Relaxed structures from a DFT study of a single Ir adatom at a close-packed step of Ir(100)

They can include metastable forms and reference structures, such as a clean host or a free molecule. Learned potentials proposed many of the starting structures, and made any amorphous part.

A clean slab (Ir80), relaxed in r2SCAN+rVV10 with the first 40 atoms held:
80
Lattice="10.8442 0 0 1.3555 12.3494 0 0 0 23.5" pbc="T T F"
Ir 1.355 8.183 2
Ir 4.067 8.183 2
Ir 6.778 8.183 2
Ir 9.489 8.183 2
Ir 1.355 10.862 2.421
Ir 4.067 10.862 2.421
Ir 6.778 10.862 2.421
Ir 9.489 10.862 2.421
Ir 2.711 1.19 2.842
Ir 5.422 1.19 2.842
Ir 8.133 1.19 2.842
Ir 10.844 1.19 2.842
Ir 2.711 3.869 3.262
Ir 5.422 3.869 3.262
Ir 8.133 3.869 3.262
Ir 10.844 3.869 3.262
Ir 2.711 6.547 3.683
Ir 5.422 6.547 3.683
Ir 8.133 6.547 3.683
Ir 10.844 6.547 3.683
Ir 2.711 9.225 4.104
Ir 5.422 9.225 4.104
Ir 8.133 9.225 4.104
Ir 10.844 9.225 4.104
Ir 2.711 11.903 4.525
Ir 5.422 11.903 4.525
Ir 8.133 11.903 4.525
Ir 10.844 11.903 4.525
Ir 1.355 2.232 4.946
Ir 4.067 2.232 4.946
Ir 6.778 2.232 4.946
Ir 9.489 2.232 4.946
Ir 1.355 4.91 5.367
Ir 4.067 4.91 5.367
Ir 6.778 4.91 5.367
Ir 9.489 4.91 5.367
Ir 1.355 7.588 5.788
Ir 4.067 7.588 5.788
Ir 6.778 7.588 5.788
Ir 9.489 7.588 5.788
Ir 1.356 10.265 6.195
Ir 4.067 10.265 6.195
Ir 6.778 10.265 6.195
Ir 9.489 10.265 6.195
Ir 2.711 0.574 6.648
Ir 5.422 0.574 6.648
Ir 8.133 0.574 6.648
Ir 10.844 0.574 6.648
Ir 2.71 3.252 7.089
Ir 5.421 3.252 7.089
Ir 8.132 3.252 7.089
Ir 10.843 3.252 7.089
Ir 2.711 5.912 7.472
Ir 5.422 5.912 7.472
Ir 8.133 5.912 7.472
Ir 10.844 5.912 7.472
Ir 2.712 8.594 7.856
Ir 5.423 8.594 7.856
Ir 8.134 8.594 7.856
Ir 10.845 8.594 7.856
Ir 2.711 11.33 8.382
Ir 5.422 11.33 8.382
Ir 8.133 11.33 8.382
Ir 10.844 11.33 8.382
Ir 1.355 1.62 8.657
Ir 4.066 1.62 8.657
Ir 6.777 1.62 8.657
Ir 9.488 1.62 8.657
Ir 1.355 4.325 9.08
Ir 4.066 4.325 9.08
Ir 6.777 4.325 9.08
Ir 9.488 4.325 9.08
Ir 1.356 6.99 9.468
Ir 4.067 6.99 9.468
Ir 6.778 6.99 9.468
Ir 9.489 6.99 9.468
Ir 1.356 9.658 9.825
Ir 4.067 9.658 9.825
Ir 6.778 9.658 9.825
Ir 9.489 9.658 9.825

A clean slab (Ir80), relaxed in PBEsol with the first 40 atoms held:
80
Lattice="10.834 0 0 1.3542 12.3378 0 0 0 23.4779" pbc="T T F"
Ir 1.354 8.176 1.998
Ir 4.063 8.176 1.998
Ir 6.771 8.176 1.998
Ir 9.48 8.176 1.998
Ir 1.354 10.851 2.418
Ir 4.063 10.851 2.418
Ir 6.771 10.851 2.418
Ir 9.48 10.851 2.418
Ir 2.708 1.189 2.839
Ir 5.417 1.189 2.839
Ir 8.125 1.189 2.839
Ir 10.834 1.189 2.839
Ir 2.708 3.865 3.259
Ir 5.417 3.865 3.259
Ir 8.125 3.865 3.259
Ir 10.834 3.865 3.259
Ir 2.708 6.54 3.68
Ir 5.417 6.54 3.68
Ir 8.126 6.54 3.68
Ir 10.834 6.54 3.68
Ir 2.708 9.216 4.1
Ir 5.417 9.216 4.1
Ir 8.125 9.216 4.1
Ir 10.834 9.216 4.1
Ir 2.708 11.892 4.521
Ir 5.417 11.892 4.521
Ir 8.126 11.892 4.521
Ir 10.834 11.892 4.521
Ir 1.354 2.23 4.941
Ir 4.063 2.23 4.941
Ir 6.771 2.23 4.941
Ir 9.48 2.23 4.941
Ir 1.354 4.905 5.362
Ir 4.063 4.905 5.362
Ir 6.771 4.905 5.362
Ir 9.48 4.905 5.362
Ir 1.354 7.581 5.782
Ir 4.063 7.581 5.782
Ir 6.771 7.581 5.782
Ir 9.48 7.581 5.782
Ir 1.355 10.257 6.189
Ir 4.063 10.257 6.189
Ir 6.771 10.257 6.189
Ir 9.48 10.257 6.189
Ir 2.708 0.575 6.638
Ir 5.417 0.575 6.638
Ir 8.125 0.575 6.638
Ir 10.834 0.575 6.638
Ir 2.708 3.251 7.075
Ir 5.416 3.251 7.075
Ir 8.125 3.251 7.075
Ir 10.833 3.251 7.075
Ir 2.708 5.91 7.464
Ir 5.417 5.91 7.464
Ir 8.125 5.91 7.464
Ir 10.834 5.91 7.464
Ir 2.709 8.587 7.847
Ir 5.417 8.587 7.847
Ir 8.126 8.587 7.847
Ir 10.834 8.587 7.847
Ir 2.709 11.318 8.368
Ir 5.417 11.318 8.368
Ir 8.126 11.318 8.368
Ir 10.834 11.318 8.368
Ir 1.354 1.623 8.645
Ir 4.062 1.623 8.645
Ir 6.771 1.623 8.645
Ir 9.479 1.623 8.645
Ir 1.354 4.319 9.067
Ir 4.062 4.319 9.067
Ir 6.771 4.319 9.067
Ir 9.479 4.319 9.067
Ir 1.355 6.986 9.456
Ir 4.063 6.986 9.456
Ir 6.772 6.986 9.456
Ir 9.48 6.986 9.456
Ir 1.355 9.646 9.814
Ir 4.064 9.646 9.814
Ir 6.772 9.646 9.814
Ir 9.48 9.646 9.814

A clean slab (Ir80), relaxed in RPBE with the first 40 atoms held:
80
Lattice="10.9924 0 0 1.374 12.5182 0 0 0 23.8212" pbc="T T F"
Ir 1.374 8.295 2.027
Ir 4.122 8.295 2.027
Ir 6.87 8.295 2.027
Ir 9.618 8.295 2.027
Ir 1.374 11.01 2.454
Ir 4.122 11.01 2.454
Ir 6.87 11.01 2.454
Ir 9.618 11.01 2.454
Ir 2.748 1.207 2.88
Ir 5.496 1.207 2.88
Ir 8.244 1.207 2.88
Ir 10.992 1.207 2.88
Ir 2.748 3.921 3.307
Ir 5.496 3.921 3.307
Ir 8.244 3.921 3.307
Ir 10.992 3.921 3.307
Ir 2.748 6.636 3.734
Ir 5.496 6.636 3.734
Ir 8.244 6.636 3.734
Ir 10.992 6.636 3.734
Ir 2.748 9.351 4.16
Ir 5.496 9.351 4.16
Ir 8.244 9.351 4.16
Ir 10.992 9.351 4.16
Ir 2.748 12.066 4.587
Ir 5.496 12.066 4.587
Ir 8.244 12.066 4.587
Ir 10.992 12.066 4.587
Ir 1.374 2.262 5.013
Ir 4.122 2.262 5.013
Ir 6.87 2.262 5.013
Ir 9.618 2.262 5.013
Ir 1.374 4.977 5.44
Ir 4.122 4.977 5.44
Ir 6.87 4.977 5.44
Ir 9.618 4.977 5.44
Ir 1.374 7.692 5.867
Ir 4.122 7.692 5.867
Ir 6.87 7.692 5.867
Ir 9.618 7.692 5.867
Ir 1.374 10.404 6.274
Ir 4.122 10.404 6.274
Ir 6.871 10.404 6.274
Ir 9.619 10.404 6.274
Ir 2.748 0.58 6.734
Ir 5.496 0.58 6.734
Ir 8.244 0.58 6.734
Ir 10.992 0.58 6.734
Ir 2.747 3.296 7.18
Ir 5.495 3.296 7.18
Ir 8.243 3.296 7.18
Ir 10.992 3.296 7.18
Ir 2.748 5.994 7.572
Ir 5.496 5.994 7.572
Ir 8.244 5.994 7.572
Ir 10.992 5.994 7.572
Ir 2.748 8.712 7.961
Ir 5.497 8.712 7.961
Ir 8.245 8.712 7.961
Ir 10.993 8.712 7.961
Ir 2.748 11.485 8.492
Ir 5.496 11.485 8.492
Ir 8.244 11.485 8.492
Ir 10.992 11.485 8.492
Ir 1.373 1.643 8.768
Ir 4.122 1.643 8.768
Ir 6.87 1.643 8.768
Ir 9.618 1.643 8.768
Ir 1.374 4.383 9.199
Ir 4.122 4.383 9.199
Ir 6.87 4.383 9.199
Ir 9.618 4.383 9.199
Ir 1.375 7.087 9.594
Ir 4.123 7.087 9.594
Ir 6.871 7.087 9.594
Ir 9.619 7.087 9.594
Ir 1.375 9.791 9.956
Ir 4.123 9.791 9.956
Ir 6.871 9.791 9.956
Ir 9.619 9.791 9.956
